Relaxed surfaces of AlGeFe6 (R-3m)

Miller indices refer to the conventional cell with roughly a = 4.1 Å, c = 19.9 Å. A slab's termination, or an adsorbate's site, needn't be the most stable one. Unless it was free, the lattice is the bulk crystal's, which may come from another functional.

A (11-20) slab with AlGe7 beyond the crystal's formula (Al6Fe30Ge12, net moment 73.4 μB), relaxed in r2SCAN:
48
Lattice="7.0403 0 0 -2.3751 6.6726 0 0 0 24.363" pbc="T T F"
Ge 4.434 1.366 6.565
Ge -0.673 4.543 6.711
Ge 1.888 2.554 6.808
Ge 2.13 5.316 6.829
Al 4.536 6.424 7.043
Fe -0.464 2.184 7.124
Fe 4.018 3.825 7.135
Fe 2.432 0.066 7.203
Fe 1.055 4.077 8.827
Fe 3.422 2.293 8.889
Fe 5.716 0.759 9.026
Fe 1.028 1.5 9.089
Fe -1.272 5.717 9.059
Al 5.706 3.257 9.202
Fe 3.388 4.942 9.209
Ge 1.068 6.518 9.389
Ge 2.241 3.237 10.955
Fe 4.683 1.592 11.144
Fe -0.035 2.432 11.142
Fe -0.137 4.873 11.062
Al 4.591 6.627 11.147
Fe 4.546 4.102 11.243
Fe 2.282 0.765 11.294
Fe 2.256 5.737 11.331
Fe 1.222 4.272 13.032
Fe 3.571 2.571 13.069
Fe -1.068 5.907 13.12
Fe 5.887 0.904 13.221
Fe 1.169 1.745 13.219
Al -1.114 3.382 13.216
Fe 3.615 5.136 13.301
Ge 3.611 0.099 13.408
Ge 2.41 3.491 14.974
Al 0.147 0.079 15.161
Fe 0.089 5.067 15.154
Fe 4.824 1.836 15.274
Fe 0.137 2.577 15.337
Fe 4.749 4.292 15.304
Fe 2.431 1.043 15.474
Fe 2.422 5.932 15.536
Fe 6.317 1.153 17.239
Fe 3.421 3.27 17.16
Fe -0.54 6.184 17.228
Al -1.058 3.585 17.32
Ge 1.348 4.693 17.534
Ge 3.964 0.782 17.555
Ge 4.15 5.466 17.652
Ge 1.419 1.971 17.798

A (11-20) slab with Al3Ge3 beyond the crystal's formula (Al8Fe30Ge8, net moment 74.9 μB), relaxed in r2SCAN:
46
Lattice="7.0403 0 0 -2.3751 6.6726 0 0 0 28.4522" pbc="T T F"
Ge 3.436 2.11 8.904
Al 0.858 1.488 8.958
Ge 0.941 5.895 8.98
Fe 5.5 0.537 9.112
Al 5.795 3.195 9.108
Fe 3.32 4.756 9.215
Fe -1.45 5.673 9.155
Fe 2.19 0.602 10.966
Fe 4.463 3.952 11.13
Fe 2.134 5.595 11.15
Fe 4.549 1.46 11.204
Fe -0.165 2.276 11.164
Ge 2.106 3.119 11.216
Fe -0.212 4.742 11.154
Al 4.448 6.475 11.217
Fe 1.035 1.478 13.105
Ge 0.989 6.532 13.104
Al 5.738 3.193 13.169
Fe 3.43 4.866 13.19
Fe -1.311 5.69 13.228
Fe 5.704 0.695 13.288
Fe 3.371 2.359 13.279
Fe 1.072 4.03 13.289
Fe 2.482 0.977 15.173
Fe 0.149 2.641 15.164
Fe 4.788 4.318 15.225
Fe 2.406 5.978 15.163
Al 0.115 0.143 15.283
Fe 4.817 1.858 15.347
Ge 2.489 3.477 15.348
Fe 0.048 5.143 15.262
Ge 3.747 0.217 17.236
Fe 1.304 1.876 17.248
Al -0.971 3.534 17.236
Fe 6.017 1.061 17.289
Fe 1.343 4.414 17.303
Fe 3.69 5.267 17.298
Fe -0.985 6.057 17.322
Fe 3.663 2.734 17.486
Fe 0.158 5.252 19.237
Al 0.058 0.142 19.344
Fe 0.353 2.799 19.34
Fe 4.928 4.336 19.297
Ge 2.416 1.226 19.548
Al 4.995 1.848 19.494
Ge 2.537 4.114 19.473

A (11-20) slab with Al3Fe2Ge3 beyond the crystal's formula (Al8Fe32Ge8, net moment 79.3 μB), relaxed in r2SCAN:
48
Lattice="7.0403 0 0 -2.3751 6.6726 0 0 0 28.4522" pbc="T T F"
Al 0.601 1.032 8.777
Ge 0.847 5.846 8.824
Ge 3.178 2.067 8.879
Al 5.565 2.957 9.023
Fe 5.205 0.436 9.203
Fe 0.98 3.436 9.247
Fe 3.28 4.665 9.175
Fe -1.431 5.355 9.195
Fe 2.198 0.632 10.893
Fe -0.137 2.283 11.066
Fe 4.536 3.968 11.135
Fe 2.118 5.6 11.063
Fe -0.183 4.763 11.212
Al 4.451 6.455 11.151
Fe 4.521 1.509 11.258
Ge 2.218 3.109 11.355
Fe 1.03 1.494 13.09
Ge 0.988 6.53 13.066
Al 5.783 3.206 13.177
Fe 3.444 4.875 13.175
Fe -1.315 5.715 13.218
Fe 5.711 0.697 13.257
Fe 3.428 2.362 13.343
Fe 1.086 4.037 13.327
Fe 2.425 0.974 15.11
Fe 2.391 5.972 15.125
Fe 0.141 2.64 15.195
Fe 4.793 4.293 15.234
Al 0.07 0.131 15.275
Fe 0.034 5.134 15.278
Fe 4.823 1.842 15.363
Ge 2.49 3.479 15.387
Ge 3.635 0.227 17.098
Fe 1.332 1.827 17.195
Fe 3.66 5.246 17.24
Al -0.974 3.553 17.301
Fe -1.059 6.041 17.317
Fe 5.989 1.053 17.386
Fe 1.359 4.409 17.389
Fe 3.654 2.705 17.559
Fe 0.648 2.901 19.249
Fe 2.498 6.573 19.205
Fe 4.908 4.653 19.257
Fe 0.198 5.344 19.278
Al 0.287 0.379 19.43
Ge 2.675 1.269 19.573
Ge 2.631 4.163 19.628
Al 5.251 2.305 19.675

A (11-20) slab with Al7Ge beyond the crystal's formula (Al12Fe30Ge6, net moment 73.4 μB), relaxed in r2SCAN:
48
Lattice="7.0403 0 0 -2.3751 6.6726 0 0 0 24.363" pbc="T T F"
Al 0.221 5.49 6.72
Al 5.216 2.364 6.796
Al 0.526 0.674 6.873
Ge 2.742 3.729 6.851
Al 2.727 6.329 6.861
Fe 2.996 1.275 7.154
Fe 0.481 3.108 7.181
Fe 4.896 4.882 7.155
Fe 5.998 1.034 8.956
Fe 3.671 2.701 8.994
Fe 1.324 4.4 9.03
Fe -1.011 6.075 8.97
Fe 1.315 1.883 9.166
Al -1.03 3.567 9.161
Fe 3.645 5.228 9.197
Ge 3.693 0.209 9.292
Al 0.088 0.155 11.072
Fe 4.839 1.828 11.068
Ge 2.471 3.49 11.084
Fe 0.044 5.165 11.085
Fe 0.123 2.67 11.235
Fe 4.795 4.302 11.226
Fe 2.425 1.011 11.271
Fe 2.412 5.968 11.273
Fe 5.73 0.667 13.128
Fe 3.427 2.325 13.092
Fe 1.066 4.041 13.09
Fe -1.318 5.706 13.137
Fe 1.014 1.508 13.295
Al 5.765 3.181 13.291
Fe 3.433 4.844 13.278
Ge 1.007 6.519 13.279
Ge 2.16 3.127 15.071
Fe 4.537 1.453 15.197
Fe -0.167 4.781 15.166
Al 4.507 6.442 15.202
Fe 2.153 5.608 15.333
Fe 2.181 0.635 15.369
Fe -0.146 2.302 15.407
Fe 4.489 3.934 15.393
Fe 5.372 0.228 17.182
Fe 2.857 2.062 17.209
Fe -1.418 5.127 17.208
Al 5.327 2.662 17.49
Al 0.751 3.68 17.502
Ge 0.736 6.279 17.512
Al 0.637 0.972 17.567
Al 3.256 4.519 17.643
